Relaxed structures from a DFT study of these cases:
- bis(cyclopentadienyl)dimethylhafnium adsorbed on amorphous MoO3 with 4.1 OH per nm² (a model of molybdenum's native oxide)
- the reaction HfCp2Me2 → HfC12H16* (in which its Hf-C bond parts; HfCp2Me2 = bis(cyclopentadienyl)dimethylhafnium) on amorphous MoO3 with 4.1 OH per nm² (a model of molybdenum's native oxide)
- the reaction O-H* + HfCp2Me2 → O-Hf(C5H5)2Me* + CH4 (HfCp2Me2 = bis(cyclopentadienyl)dimethylhafnium) on amorphous MoO3 with 4.1 OH per nm² (a model of molybdenum's native oxide)
- the reaction HfCp2Me2 → Hf(C5H5)2Me* + Me* (HfCp2Me2 = bis(cyclopentadienyl)dimethylhafnium) on amorphous MoO3 with 4.1 OH per nm² (a model of molybdenum's native oxide)
- the reaction O-H* + HfCp2Me2 → O-Hf(C5H5)Me2* + CpH (HfCp2Me2 = bis(cyclopentadienyl)dimethylhafnium) on amorphous MoO3 with 4.1 OH per nm² (a model of molybdenum's native oxide)

They can include metastable forms and reference structures, such as a clean host or a free molecule. Learned potentials proposed many of the starting structures, and made any amorphous part.

A slab (C11H18HfMo24O75), relaxed in r2SCAN+rVV10 with the first 43 atoms held:
129
Lattice="13 0 0 -6.5 11.2583 0 0 0 32.5" pbc="T T F"
O -2.151 4.494 6
O -0.95 9.185 7.229
O 8.567 1.091 7.396
Mo -2.117 4.834 7.626
O -1.539 6.527 7.747
O 6.435 5.624 7.984
O 9.152 5.327 8.115
O -0.499 4.087 8.322
O 10.257 3.019 8.43
O 5.813 8.746 8.506
O 2.169 2.164 8.592
O 3.189 4.625 8.637
Mo -1.074 8.255 8.609
O 0.763 7.199 8.722
Mo 8.963 1.84 8.828
O 2.924 8.847 8.979
O 7.749 3.328 9.081
Mo 7.602 5.463 9.164
O -2.623 8.65 9.317
O 4.824 2.537 9.488
Mo 2.947 3.269 9.6
O 0.022 9.267 9.84
O 9.829 0.616 9.915
O -0.38 1.605 9.937
O 7.693 7.056 9.885
Mo 1.635 8.255 9.87
Mo -0.291 3.282 9.985
O -5.095 9.765 10.029
O 7.378 1.193 10.089
Mo 6.277 8.704 10.109
O -2.503 11.09 10.23
Mo 6.331 2.698 10.397
O 1.331 3.843 10.587
O 6.424 4.612 10.554
O -1.199 6.78 10.633
O 5.244 7.024 10.683
O 5.21 9.742 10.908
Mo -3.538 9.984 10.949
O 9.081 5.018 10.977
O -1.529 3.874 11.064
O 2.178 7.141 11.236
O 3.85 4.557 11.278
O 2.118 9.838 11.312
O 3.024 2.052 11.452
Mo 9.018 0.252 11.621
O 9.067 2.455 11.708
Mo 4.908 5.761 11.884
O -2.701 8.598 11.974
O 5.966 2.445 12.055
Mo 9.673 4.041 12.281
Mo -1.502 7.238 12.257
O 7.206 8.258 12.3
O -4.085 10.902 12.35
O 10.316 0.204 12.666
O 7.524 0.512 12.841
O 0.167 7.736 12.766
O -2.137 5.757 12.941
O 0.829 2.033 13.036
Mo 2.726 1.697 13.132
O 6.129 5.126 13.087
O 3.915 6.662 13.076
Mo 1.947 7.04 13.215
O 11.095 3.089 13.503
O 4.558 0.738 13.618
O 8.622 4.407 13.624
O 1.467 5.545 13.817
O 3.312 3.082 13.879
Mo 6.279 1.179 13.981
Mo 7.104 8.397 14.032
Mo -0.544 2.254 14.276
O -1.855 8.049 14.43
O 2.185 8.137 14.507
O 5.693 9.32 14.475
O 6.573 2.865 14.623
O -4.478 9.143 14.745
O 7.133 6.742 14.822
O 2.133 0.76 14.903
Mo 6.726 4.765 14.903
H -2.248 10.769 14.942
O 11.949 0.726 14.959
H 2.825 9.514 15.017
O 6.581 0.246 15.343
O 3.257 10.348 15.348
O 0.043 3.24 15.533
O 5.301 4.941 15.741
H -0.81 4.735 15.821
O -2.467 10.404 15.826
H 8.499 6.896 15.857
O -1.53 5.375 16.017
Mo -2.46 8.399 16.003
O 7.982 4.677 16.218
Mo 4.857 10.349 16.248
O -3.627 6.863 16.31
Mo -4.403 11.055 16.413
O 10.161 3.018 16.49
O -6.115 10.623 16.628
Mo 9.897 4.675 16.739
O 4.891 8.838 16.977
H 8.308 1.376 17.077
O -1.195 8.131 17.054
O -3.835 9.309 17.372
O 10.917 0.197 17.564
O 2.417 0.899 17.633
H -4.545 8.77 17.738
H 1.424 10.175 18.04
C 8.171 1.124 18.117
O 9.922 4.898 18.414
H -0.711 2.8 18.487
C 1.483 11.079 18.627
H 8.373 3.089 19.149
C 8.232 2.021 19.207
H 0.404 0.524 19.333
Hf 10.241 0.602 19.445
C -0.924 2.306 19.424
H 3.404 9.074 19.534
C -0.338 1.096 19.87
H 5.073 9.456 19.97
C 1.406 11.166 20.037
C 4.029 9.749 20.128
H 10.531 3.611 20.331
C 8.057 1.266 20.399
C 11.138 2.723 20.391
H 1.267 10.338 20.713
C 12.093 0.768 21.12
H 3.801 9.553 21.18
H 8.027 1.666 21.401
C 11.141 1.766 21.441
H 5.827 11.16 21.716
H 10.542 1.805 22.338

A slab (C7H16HfMo24O75), relaxed in r2SCAN+rVV10 with the first 43 atoms held:
123
Lattice="13 0 0 -6.5 11.2583 0 0 0 32.5" pbc="T T F"
O -2.151 4.494 6
O -0.95 9.185 7.229
O 8.567 1.091 7.396
Mo -2.117 4.834 7.626
O -1.539 6.527 7.747
O 6.435 5.624 7.984
O 9.152 5.327 8.115
O -0.499 4.087 8.322
O 10.257 3.019 8.43
O 5.813 8.746 8.506
O 2.169 2.164 8.592
O 3.189 4.625 8.637
Mo -1.074 8.255 8.609
O 0.763 7.199 8.722
Mo 8.963 1.84 8.828
O 2.924 8.847 8.979
O 7.749 3.328 9.081
Mo 7.602 5.463 9.164
O -2.623 8.65 9.317
O 4.824 2.537 9.488
Mo 2.947 3.269 9.6
O 0.022 9.267 9.84
O 9.829 0.616 9.915
O -0.38 1.605 9.937
O 7.693 7.056 9.885
Mo 1.635 8.255 9.87
Mo -0.291 3.282 9.985
O -5.095 9.765 10.029
O 7.378 1.193 10.089
Mo 6.277 8.704 10.109
O -2.503 11.09 10.23
Mo 6.331 2.698 10.397
O 1.331 3.843 10.587
O 6.424 4.612 10.554
O -1.199 6.78 10.633
O 5.244 7.024 10.683
O 5.21 9.742 10.908
Mo -3.538 9.984 10.949
O 9.081 5.018 10.977
O -1.529 3.874 11.064
O 2.178 7.141 11.236
O 3.85 4.557 11.278
O 2.118 9.838 11.312
O 3.042 2.056 11.444
Mo 9.024 0.25 11.616
O 9.08 2.451 11.694
Mo 4.913 5.756 11.884
O -2.71 8.59 11.973
O 5.976 2.446 12.058
Mo 9.673 4.037 12.276
Mo -1.509 7.232 12.259
O 7.144 8.263 12.323
O -4.086 10.915 12.34
O 10.327 0.198 12.65
O 7.537 0.513 12.842
O 0.161 7.718 12.773
O -2.145 5.75 12.945
O 0.886 2.156 13.035
Mo 2.763 1.717 13.132
O 6.117 5.109 13.108
O 3.917 6.654 13.073
Mo 1.944 7.02 13.212
O 11.078 3.085 13.523
O 4.574 0.712 13.596
O 8.598 4.379 13.607
O 1.473 5.514 13.797
O 3.41 3.084 13.865
Mo 6.287 1.161 13.979
Mo 7.081 8.366 14.061
Mo -0.524 2.261 14.242
O -1.869 8.053 14.425
O 2.184 8.1 14.516
O 6.582 2.841 14.645
O 5.647 9.199 14.592
O -4.516 9.165 14.729
O 12.009 0.666 14.756
O 7.222 6.691 14.815
O 2.142 0.785 14.872
Mo 6.768 4.74 14.897
H -2.262 10.766 14.915
H 2.847 9.498 14.991
O 6.584 0.218 15.335
O 3.257 10.356 15.279
O -0.072 3.145 15.632
O 5.357 4.941 15.751
H 8.554 6.852 15.762
O -2.484 10.412 15.802
Mo -2.471 8.406 16.003
H -0.973 4.444 16.175
Mo 4.827 10.462 16.23
O 8.036 4.619 16.25
O -3.612 6.871 16.292
O -1.635 5.153 16.382
Mo -4.417 11.079 16.392
O -6.14 10.683 16.581
O -1.208 8.112 17.047
Mo 9.736 4.763 17.159
O 4.778 9.087 17.192
O 10.897 0.539 17.299
H 7.224 1.953 17.301
O -3.849 9.339 17.35
H 1.383 10.628 17.532
O 2.41 0.929 17.598
O 9.963 3.077 17.55
H -4.529 8.818 17.791
C 7.469 1.444 18.222
C 7.822 0.079 18.344
O 9.573 5.517 18.648
Hf 9.863 1.365 18.931
C 7.516 2.03 19.51
H 4.563 10.147 19.63
H 7.323 3.065 19.748
C 1.585 11.079 19.712
H 12.165 0.243 19.939
H -1.37 3.073 20.125
H 1.883 10.131 20.132
C 4.63 11.155 20.054
C 7.893 1.027 20.429
C 10.578 2.888 20.384
H 10.056 3.847 20.36
H 4.407 11.098 21.122
H 10.556 2.51 21.41
H 8.042 1.164 21.489

A slab (C7H16HfMo24O75), relaxed in r2SCAN+rVV10 with the first 43 atoms held:
123
Lattice="13 0 0 -6.5 11.2583 0 0 0 32.5" pbc="T T F"
O -2.15 4.494 6
O -0.95 9.185 7.229
O 8.567 1.091 7.396
Mo -2.117 4.834 7.626
O -1.539 6.527 7.747
O 6.435 5.624 7.984
O 9.152 5.327 8.115
O -0.499 4.086 8.322
O 10.257 3.019 8.43
O 5.812 8.746 8.506
O 2.169 2.164 8.592
O 3.189 4.625 8.637
Mo -1.074 8.255 8.609
O 0.763 7.199 8.722
Mo 8.962 1.84 8.828
O 2.924 8.847 8.979
O 7.749 3.328 9.081
Mo 7.602 5.463 9.164
O -2.623 8.65 9.317
O 4.824 2.537 9.488
Mo 2.947 3.269 9.6
O 0.022 9.267 9.84
O 9.829 0.616 9.915
O -0.38 1.605 9.937
O 7.693 7.056 9.885
Mo 1.635 8.255 9.87
Mo -0.29 3.282 9.985
O -5.095 9.765 10.029
O 7.378 1.193 10.089
Mo 6.277 8.704 10.109
O -2.503 11.09 10.23
Mo 6.331 2.698 10.397
O 1.331 3.843 10.587
O 6.424 4.612 10.554
O -1.199 6.78 10.633
O 5.244 7.024 10.683
O 5.21 9.742 10.908
Mo -3.538 9.984 10.949
O 9.081 5.018 10.977
O -1.529 3.874 11.064
O 2.178 7.141 11.236
O 3.85 4.557 11.278
O 2.118 9.838 11.312
O 3.042 2.056 11.444
Mo 9.024 0.25 11.616
O 9.079 2.451 11.695
Mo 4.914 5.756 11.884
O -2.71 8.591 11.972
O 5.975 2.446 12.058
Mo 9.673 4.037 12.276
Mo -1.508 7.234 12.258
O 7.144 8.263 12.324
O -4.086 10.915 12.341
O 10.327 0.199 12.651
O 7.536 0.513 12.84
O 0.163 7.72 12.772
O -2.144 5.754 12.947
O 0.882 2.151 13.032
Mo 2.76 1.716 13.132
O 6.114 5.107 13.112
O 3.917 6.655 13.072
Mo 1.944 7.02 13.212
O 11.078 3.088 13.524
O 4.572 0.714 13.598
O 8.599 4.381 13.606
O 1.473 5.513 13.796
O 3.403 3.084 13.866
Mo 6.287 1.16 13.979
Mo 7.08 8.368 14.061
Mo -0.524 2.262 14.244
O -1.867 8.061 14.424
O 2.184 8.099 14.517
O 6.586 2.838 14.646
O 5.647 9.204 14.589
O -4.516 9.166 14.73
O 12.003 0.67 14.766
O 7.217 6.693 14.817
O 2.136 0.787 14.872
Mo 6.771 4.738 14.9
H -2.266 10.775 14.915
H 2.843 9.497 14.992
O 6.584 0.213 15.332
O 3.255 10.354 15.28
O -0.065 3.151 15.627
O 5.363 4.935 15.761
H 8.552 6.858 15.759
O -2.487 10.419 15.802
Mo -2.472 8.415 16
H -0.959 4.466 16.157
O 8.045 4.621 16.247
Mo 4.822 10.46 16.232
O -3.611 6.877 16.287
O -1.623 5.174 16.359
Mo -4.421 11.082 16.394
O -6.144 10.684 16.584
O -1.21 8.122 17.046
Mo 9.753 4.774 17.144
H 7.265 1.948 17.207
O 4.778 9.08 17.187
O 10.887 0.53 17.308
O -3.851 9.344 17.35
O 9.995 3.089 17.528
O 2.405 0.935 17.597
H 1.331 10.625 17.631
H -4.531 8.821 17.789
C 7.475 1.497 18.166
C 7.78 0.134 18.39
O 9.595 5.521 18.637
Hf 9.855 1.388 18.921
C 7.521 2.17 19.411
H 7.361 3.226 19.572
H 4.441 10.129 19.648
C 1.514 11.222 19.777
H 12.101 0.177 19.953
H -1.315 3.042 20.089
C 4.552 11.135 20.068
H 10.138 3.869 20.332
H 1.771 10.297 20.268
C 7.85 1.223 20.404
C 10.629 2.894 20.36
H 4.322 11.094 21.134
H 10.605 2.525 21.388
H 7.984 1.431 21.455

A slab (C12H22HfMo24O75), relaxed in r2SCAN+rVV10 with the first 43 atoms held:
134
Lattice="13 0 0 -6.5 11.2583 0 0 0 32.5" pbc="T T F"
O -2.15 4.494 6
O -0.95 9.185 7.228
O 8.567 1.091 7.396
Mo -2.117 4.834 7.626
O -1.539 6.527 7.747
O 6.435 5.624 7.984
O 9.152 5.327 8.115
O -0.499 4.086 8.322
O 10.257 3.019 8.43
O 5.812 8.746 8.506
O 2.169 2.164 8.592
O 3.189 4.625 8.637
Mo -1.074 8.255 8.609
O 0.763 7.199 8.722
Mo 8.962 1.84 8.828
O 2.924 8.847 8.979
O 7.749 3.328 9.081
Mo 7.602 5.463 9.164
O -2.623 8.65 9.317
O 4.824 2.537 9.488
Mo 2.947 3.269 9.6
O 0.022 9.267 9.84
O 9.829 0.616 9.915
O -0.38 1.605 9.936
O 7.693 7.056 9.885
Mo 1.635 8.255 9.87
Mo -0.29 3.282 9.985
O -5.095 9.765 10.029
O 7.378 1.193 10.089
Mo 6.277 8.704 10.109
O -2.503 11.09 10.23
Mo 6.331 2.698 10.397
O 1.331 3.843 10.587
O 6.424 4.612 10.554
O -1.199 6.78 10.633
O 5.244 7.024 10.683
O 5.21 9.742 10.908
Mo -3.538 9.984 10.949
O 9.081 5.018 10.977
O -1.529 3.874 11.064
O 2.178 7.141 11.236
O 3.85 4.557 11.278
O 2.118 9.838 11.312
O 3.048 2.058 11.459
Mo 9.023 0.25 11.62
O 9.076 2.451 11.71
Mo 4.909 5.761 11.886
O -2.713 8.592 11.976
O 5.967 2.434 12.052
Mo 9.68 4.039 12.274
Mo -1.509 7.237 12.257
O -4.086 10.904 12.346
O 7.086 8.263 12.373
O 10.326 0.201 12.658
O 7.53 0.49 12.839
O 0.156 7.735 12.779
O -2.143 5.757 12.94
O 0.858 2.066 13.005
Mo 2.754 1.696 13.137
O 6.126 5.11 13.082
O 3.921 6.669 13.08
Mo 1.954 7.069 13.217
O 11.114 3.136 13.498
O 4.555 0.728 13.622
O 8.615 4.404 13.609
O 3.33 3.08 13.9
O 1.492 5.586 13.861
Mo 6.29 1.144 13.989
Mo 7.02 8.373 14.108
Mo -0.506 2.303 14.243
O -1.907 8.032 14.456
O 2.202 8.201 14.476
O 6.639 2.819 14.601
O 5.607 9.261 14.657
O -4.555 9.145 14.754
O 2.117 0.755 14.892
O 11.968 0.765 14.885
Mo 6.783 4.73 14.877
O 7.109 6.704 14.854
H 2.798 9.567 15.013
H -2.276 10.744 14.952
O 6.573 0.204 15.346
O 3.261 10.408 15.296
O 0.087 3.257 15.521
O 5.352 4.812 15.724
O -2.514 10.387 15.833
H -0.755 4.753 15.952
Mo -2.485 8.381 16.042
O -1.51 5.361 16.118
H 8.467 6.871 16.079
O 8.045 4.63 16.195
Mo 4.805 10.49 16.259
H 2.864 4.334 16.414
O -3.609 6.818 16.396
H 3.785 6.856 16.421
Mo -4.446 11.05 16.407
O 10.23 2.956 16.511
O 6.826 10.664 16.61
Mo 9.919 4.622 16.795
H 10.656 1.506 17.094
O -1.194 8.142 17.06
C 2.713 5.064 17.194
C 3.183 6.398 17.19
H 6.118 6.786 17.309
O 4.721 9.156 17.257
O 10.881 0.583 17.406
H 4.486 2.555 17.37
O -3.902 9.295 17.357
O 2.378 0.908 17.61
H -4.59 8.77 17.788
H 6.891 3.627 17.925
C 4.843 2.864 18.341
C 1.98 4.868 18.391
C 6.105 6.54 18.374
C 2.754 7.019 18.383
O 9.895 4.799 18.462
C 6.109 3.415 18.635
H 1.485 3.954 18.683
H 7.087 6.159 18.669
H 2.982 8.027 18.69
H 5.919 7.481 18.91
Hf 4.38 5.205 19.058
C 2.007 6.076 19.123
C 4.116 2.777 19.557
H 3.122 2.376 19.668
C 6.165 3.679 20.02
H 1.556 6.245 20.089
H 6.991 4.138 20.542
C 4.939 3.275 20.591
H 4.026 7.191 21.022
C 4.272 6.126 21.1
H 4.67 3.357 21.631
H 5.245 6.041 21.597
H 3.534 5.68 21.773
